Relaxed crystal structures

As4S3 (Pnma), relaxed in r2SCAN+rVV10:
{"group": "Pnma", "cell": {"a": 12.031, "b": 9.631, "c": 6.36}, "sites": [["As", "4c", 0.0124, 0.25, -0.0301], ["As", "4c", 0.3051, 0.25, 0.0308], ["As", "8d", 0.2507, 0.1207, 0.7066], ["S", "4c", 0.1475, 0.25, 0.2117], ["S", "8d", 0.0731, 0.0747, 0.7664]]}

As2S3 (R-3m), relaxed in r2SCAN+rVV10:
{"group": "R-3m", "cell": {"a": 3.609, "c": 27.07}, "sites": [["As", "6c", 0, 0, 0.3955], ["S", "3a", 0, 0, 0], ["S", "6c", 0, 0, 0.2211]]}

As2S3 (Pnma), relaxed in r2SCAN+rVV10:
{"group": "Pnma", "cell": {"a": 11.213, "b": 3.536, "c": 11.1}, "sites": [["As", "4c", 0.5513, 0.25, 0.1742], ["As", "4c", 0.631, 0.75, 0.4596], ["S", "4c", 0.6315, 0.75, 0.0617], ["S", "4c", 0.7023, 0.25, 0.3128], ["S", "4c", 0.446, 0.75, 0.3818]]}

As2S3 (Pnma), relaxed in HSE06+D3:
{"group": "Pnma", "cell": {"a": 10.807, "b": 3.5, "c": 10.755}, "sites": [["As", "4c", 0.0451, 0.25, 0.174], ["As", "4c", 0.3634, 0.25, 0.9597], ["S", "4c", 0.0538, 0.25, 0.6215], ["S", "4c", 0.2063, 0.25, 0.311], ["S", "4c", 0.3698, 0.25, 0.5599]]}

As4S4 (I-42m), relaxed in r2SCAN+rVV10:
{"group": "I-42m", "cell": {"a": 8.402, "c": 5.934}, "sites": [["As", "8i", 0.1097, 0.1097, 0.2459], ["S", "8f", 0.2795, 0, 0]]}

As2S3 (P-3m1), relaxed in r2SCAN+rVV10:
{"group": "P-3m1", "cell": {"a": 3.605, "c": 9.131}, "sites": [["As", "2d", "1/3", "2/3", 0.1847], ["S", "1a", 0, 0, 0], ["S", "2d", "1/3", "2/3", 0.6668]]}
